Relaxed structures from a DFT study of an adlayer of atomic N on Al/Ni-terminated NiAl(110)

They can include metastable forms and reference structures, such as a clean host or a free molecule. Learned potentials proposed many of the starting structures, and made any amorphous part.

A slab (Al32N14Ni32), relaxed in rev-vdW-DF2 with the first 32 atoms held:
78
Lattice="9.9787 0 0 -3.3262 9.408 0 0 0 20" pbc="T T F"
Ni 0 0 6
Al 2.495 0 6
Ni 4.989 0 6
Al 7.484 0 6
Al -0.832 2.352 6
Ni 1.663 2.352 6
Al 4.158 2.352 6
Ni 6.652 2.352 6
Ni -1.663 4.704 6
Al 0.832 4.704 6
Ni 3.326 4.704 6
Al 5.821 4.704 6
Al -2.495 7.056 6
Ni 0 7.056 6
Al 2.495 7.056 6
Ni 4.989 7.056 6
Al 0.832 1.176 8.037
Ni 3.326 1.176 8.037
Al 5.821 1.176 8.037
Ni 8.316 1.176 8.037
Ni 0 3.528 8.037
Al 2.495 3.528 8.037
Ni 4.989 3.528 8.037
Al 7.484 3.528 8.037
Al -0.832 5.88 8.037
Ni 1.663 5.88 8.037
Al 4.158 5.88 8.037
Ni 6.653 5.88 8.037
Ni -1.663 8.232 8.037
Al 0.832 8.232 8.037
Ni 3.326 8.232 8.037
Al 5.821 8.232 8.037
Ni 0.103 0.015 9.935
Ni -1.574 4.711 9.878
Ni 3.413 4.699 9.862
Ni 4.917 7.085 9.937
Ni 1.718 2.079 9.976
Al 4.162 2.337 10.029
Ni 6.698 2.33 9.976
Al -0.856 2.419 10.022
Ni 5.05 0.023 10.144
Ni 0.002 6.965 10.1
Al 2.529 7.065 10.145
Al 7.372 7.125 10.094
Al 0.874 4.559 10.225
Al 5.919 4.683 10.203
Al -0.804 9.247 10.203
Al 4.364 9.37 10.285
N 7.278 5.6 11.19
N 0.283 3.049 11.512
N 2.556 4.8 11.588
N 6.112 3.033 11.885
Ni 4.38 3.934 11.896
Ni 3.471 1.075 11.973
Ni -0.417 1.329 12.023
Ni 1.252 6.168 12.007
Al 2.106 3.048 12.11
N 1.833 9.382 12.112
Al 6.406 1.272 12.197
N -0.326 7.261 12.155
N 7.925 0.206 12.274
Ni 5.496 6.338 12.274
Ni 3.467 7.933 12.498
Al -1.687 6.102 12.717
Ni -1.677 8.714 12.983
N 6.95 7.348 13.179
Ni -0.095 3.808 13.304
Al 6.521 4.195 13.283
Al 0.904 8.275 13.264
Al 5.789 8.711 13.404
N 4.813 4.915 13.54
N 2.222 6.879 13.55
Al 2.934 5.115 13.647
N 0.386 0.606 13.745
N 8.274 4.52 13.682
N 3.098 0.295 13.795
N 1.841 3.439 13.936
Al 1.852 1.589 14.236

A slab (Al32N14Ni32), relaxed in rev-vdW-DF2 with the first 32 atoms held:
78
Lattice="9.9787 0 0 -3.3262 9.408 0 0 0 20" pbc="T T F"
Ni 0 0 6
Al 2.495 0 6
Ni 4.989 0 6
Al 7.484 0 6
Al -0.832 2.352 6
Ni 1.663 2.352 6
Al 4.158 2.352 6
Ni 6.652 2.352 6
Ni -1.663 4.704 6
Al 0.832 4.704 6
Ni 3.326 4.704 6
Al 5.821 4.704 6
Al -2.495 7.056 6
Ni 0 7.056 6
Al 2.495 7.056 6
Ni 4.989 7.056 6
Al 0.832 1.176 8.037
Ni 3.326 1.176 8.037
Al 5.821 1.176 8.037
Ni 8.316 1.176 8.037
Ni 0 3.528 8.037
Al 2.495 3.528 8.037
Ni 4.989 3.528 8.037
Al 7.484 3.528 8.037
Al -0.832 5.88 8.037
Ni 1.663 5.88 8.037
Al 4.158 5.88 8.037
Ni 6.653 5.88 8.037
Ni -1.663 8.232 8.037
Al 0.832 8.232 8.037
Ni 3.326 8.232 8.037
Al 5.821 8.232 8.037
Ni -1.571 4.588 9.84
Al -0.813 9.305 9.934
Ni 1.747 2.184 9.962
Ni 6.696 2.334 10.025
Al 2.517 7.081 9.974
Al 4.191 2.376 10.083
Al 0.854 4.628 10.053
Al 5.908 4.744 10.109
Ni 3.35 4.796 10.105
Ni 0.01 6.965 10.141
Al 7.426 7.097 10.056
Ni 4.952 7.153 10.084
Ni 1.729 9.373 10.127
Al 7.533 0.057 10.15
Ni 0.032 0.042 10.32
Al -0.773 2.379 10.255
N 7.44 5.518 11.1
N 0.647 3.181 11.282
Ni 1.578 6.072 11.866
Ni 3.15 0.726 11.967
Ni 4.805 3.957 12.042
Ni 3.314 8.068 12.024
Ni -1.672 8.335 11.988
N 3.963 2.333 12.074
N 2.96 4.812 12.07
N -0.117 6.885 12.124
N 1.742 9.224 12.067
N 9.834 0.359 12.337
Ni 8.252 1.424 12.3
Al 5.669 1.512 12.287
Al 2.25 3.15 12.417
Ni 6.011 5.829 12.361
Al 5.659 8.151 12.428
Al -1.543 5.916 12.762
Ni -0.248 3.394 13.012
N 7.109 7.206 13.123
Al 0.815 8.095 13.224
Al 3.743 5.872 13.391
Al 1.161 0.894 13.549
N 6.912 2.002 13.454
N 2.363 7.062 13.507
N -0.714 9.178 13.528
N -1.466 4.446 13.803
N 5.249 4.801 13.761
N 1.229 2.667 13.858
Al 6.833 3.767 13.85

A slab (Al32N14Ni32), relaxed in rev-vdW-DF2 with the first 32 atoms held:
78
Lattice="9.9787 0 0 -3.3262 9.408 0 0 0 20" pbc="T T F"
Ni 0 0 6
Al 2.495 0 6
Ni 4.989 0 6
Al 7.484 0 6
Al -0.832 2.352 6
Ni 1.663 2.352 6
Al 4.158 2.352 6
Ni 6.652 2.352 6
Ni -1.663 4.704 6
Al 0.832 4.704 6
Ni 3.326 4.704 6
Al 5.821 4.704 6
Al -2.495 7.056 6
Ni 0 7.056 6
Al 2.495 7.056 6
Ni 4.989 7.056 6
Al 0.832 1.176 8.037
Ni 3.326 1.176 8.037
Al 5.821 1.176 8.037
Ni 8.316 1.176 8.037
Ni 0 3.528 8.037
Al 2.495 3.528 8.037
Ni 4.989 3.528 8.037
Al 7.484 3.528 8.037
Al -0.832 5.88 8.037
Ni 1.663 5.88 8.037
Al 4.158 5.88 8.037
Ni 6.653 5.88 8.037
Ni -1.663 8.232 8.037
Al 0.832 8.232 8.037
Ni 3.326 8.232 8.037
Al 5.821 8.232 8.037
Ni -1.603 4.64 9.863
Ni 3.281 4.733 9.877
Al -0.813 9.399 9.945
Al 7.659 0.018 10.04
Ni 1.757 2.334 10.046
Al -0.709 2.387 10.047
Al 0.79 4.715 10.045
Ni 4.937 7.046 9.965
Ni 6.774 2.312 10.056
Al 4.218 2.405 10.141
Al 5.877 4.718 10.084
Al 2.453 6.942 10.092
Ni -0.079 7.044 10.072
Al 7.382 7.01 10.174
Ni 1.825 9.295 10.191
Ni 0.113 0.089 10.434
N 7.301 5.274 11.349
N 1.118 3.658 11.57
Ni 3.487 8.193 11.809
Ni 4.393 4.44 11.912
Ni 3.286 0.772 11.957
N -0.069 6.844 11.955
Ni -1.529 8.303 12.013
Ni 8.677 1.481 12.084
N 7.09 2.418 12.069
N 4.158 2.503 12.123
Ni 1.817 5.437 12.206
Ni 5.869 6.345 12.198
N 1.932 9.111 12.215
Al 5.647 1.441 12.304
N 0.171 0.415 12.493
Al 2.539 3.195 12.733
Al -1.371 5.848 12.763
Al 6.87 4.01 12.961
N 4.62 7.551 13.116
Ni 0.004 3.431 13.183
N 7.382 7.144 13.224
Al 0.933 7.856 13.171
Al 6.138 8.418 13.406
N 5.272 4.884 13.513
N -0.487 9.093 13.511
Al 1.517 0.94 13.668
N -1.449 4.301 13.699
Al 3.781 6.046 13.725
N 2.015 6.453 13.756
N 1.482 2.673 14.098

A slab (Al32N14Ni32), relaxed in rev-vdW-DF2 with the first 32 atoms held:
78
Lattice="9.9787 0 0 -3.3262 9.408 0 0 0 20" pbc="T T F"
Ni 0 0 6
Al 2.495 0 6
Ni 4.989 0 6
Al 7.484 0 6
Al -0.832 2.352 6
Ni 1.663 2.352 6
Al 4.158 2.352 6
Ni 6.652 2.352 6
Ni -1.663 4.704 6
Al 0.832 4.704 6
Ni 3.326 4.704 6
Al 5.821 4.704 6
Al -2.495 7.056 6
Ni 0 7.056 6
Al 2.495 7.056 6
Ni 4.989 7.056 6
Al 0.832 1.176 8.037
Ni 3.326 1.176 8.037
Al 5.821 1.176 8.037
Ni 8.316 1.176 8.037
Ni 0 3.528 8.037
Al 2.495 3.528 8.037
Ni 4.989 3.528 8.037
Al 7.484 3.528 8.037
Al -0.832 5.88 8.037
Ni 1.663 5.88 8.037
Al 4.158 5.88 8.037
Ni 6.653 5.88 8.037
Ni -1.663 8.232 8.037
Al 0.832 8.232 8.037
Ni 3.326 8.232 8.037
Al 5.821 8.232 8.037
Al 2.465 0.042 9.925
Ni 8.317 4.584 9.898
Ni 1.624 9.404 9.927
Ni 1.861 2.367 10.022
Al 4.244 2.389 10.049
Ni 3.324 4.73 9.991
Ni 4.967 7.014 9.98
Ni -0.16 7.082 9.97
Al 4.218 9.348 10.018
Ni 6.675 9.264 9.999
Ni 6.904 2.362 10.107
Al 5.758 4.694 10.08
Al 0.8 4.795 10.207
Al 2.505 7.101 10.183
Al -0.673 2.201 10.28
Al 7.386 6.962 10.252
N 0.583 3.207 11.211
N 7.096 4.171 11.366
N 2.236 8.534 11.607
N 0.401 6.185 11.687
N 4.861 1.982 11.802
Ni 3.293 0.92 11.936
Ni -1.524 8.479 11.864
Ni 8.572 0.57 12.019
Ni 2.194 5.44 12.15
N 7.518 6.799 12.229
Al 6.173 0.785 12.274
Al -1.24 5.351 12.315
Ni 3.873 3.363 12.445
Ni 5.962 5.529 12.39
Ni 3.758 7.569 12.368
Al 0.975 7.701 12.777
Al 7.091 3.37 13.148
Al 0.795 3.477 13.075
Al 6.283 7.946 13.102
N 7.428 1.549 13.347
N -0.327 8.991 13.291
N -1.037 3.951 13.53
N 2.525 4.139 13.482
N 5.289 4.152 13.503
N 5.023 6.74 13.512
N 2.458 6.754 13.548
Al 1.561 0.803 13.601
N 9.81 0.204 13.722
Ni 9.245 1.951 13.895
Al 3.833 5.413 14.013

A slab (Al32N14Ni32), relaxed in rev-vdW-DF2 with the first 32 atoms held:
78
Lattice="9.9787 0 0 -3.3262 9.408 0 0 0 20" pbc="T T F"
Ni 0 0 6
Al 2.495 0 6
Ni 4.989 0 6
Al 7.484 0 6
Al -0.832 2.352 6
Ni 1.663 2.352 6
Al 4.158 2.352 6
Ni 6.652 2.352 6
Ni -1.663 4.704 6
Al 0.832 4.704 6
Ni 3.326 4.704 6
Al 5.821 4.704 6
Al -2.495 7.056 6
Ni 0 7.056 6
Al 2.495 7.056 6
Ni 4.989 7.056 6
Al 0.832 1.176 8.037
Ni 3.326 1.176 8.037
Al 5.821 1.176 8.037
Ni 8.316 1.176 8.037
Ni 0 3.528 8.037
Al 2.495 3.528 8.037
Ni 4.989 3.528 8.037
Al 7.484 3.528 8.037
Al -0.832 5.88 8.037
Ni 1.663 5.88 8.037
Al 4.158 5.88 8.037
Ni 6.653 5.88 8.037
Ni -1.663 8.232 8.037
Al 0.832 8.232 8.037
Ni 3.326 8.232 8.037
Al 5.821 8.232 8.037
Ni 6.607 2.427 9.838
Ni -1.607 4.651 9.845
Ni 4.92 0.052 9.949
Ni 1.734 2.238 9.862
Al 4.124 2.456 10.033
Ni 4.974 7.133 10.038
Al -0.889 9.301 10.023
Al 0.905 4.643 10.067
Ni 3.387 4.888 10.059
Ni 0.107 6.972 10.074
Al 2.572 7.15 10.074
Ni 6.585 9.285 10.058
Al 9.163 2.245 10.22
Al 7.479 6.965 10.244
Al 5.814 4.755 10.321
Al 7.379 0.079 10.48
N 0.586 3.1 11.112
N 7.45 5.273 11.442
N 7.68 1.93 11.456
N 2.309 9.36 11.818
Ni 2.572 1.271 11.921
N 4.034 2.351 11.883
Ni 1.631 6.074 11.951
N -0.036 7.039 11.965
Ni -1.992 8.566 12.142
Al 5.772 1.76 12.286
Ni 5.981 6.236 12.359
Ni 8.833 0.703 12.455
Al 7.669 3.611 12.508
Ni 4.427 4.062 12.513
Ni 3.584 8.088 12.525
Al 0.94 3.709 12.818
Al 0.846 8.499 12.76
N 2.577 4.613 12.933
Al -1.26 5.96 12.872
N 6.012 3.338 13.213
N 2.676 0.066 13.35
N 7.425 7.159 13.413
N -0.782 4.227 13.452
N 2.091 7.39 13.548
N 4.733 6.969 13.575
Al 1.231 1.002 13.913
Al 3.213 6.03 13.9
Al 6.034 8.17 14
Ni -0.594 2.43 14.179
N 9.462 0.551 14.318
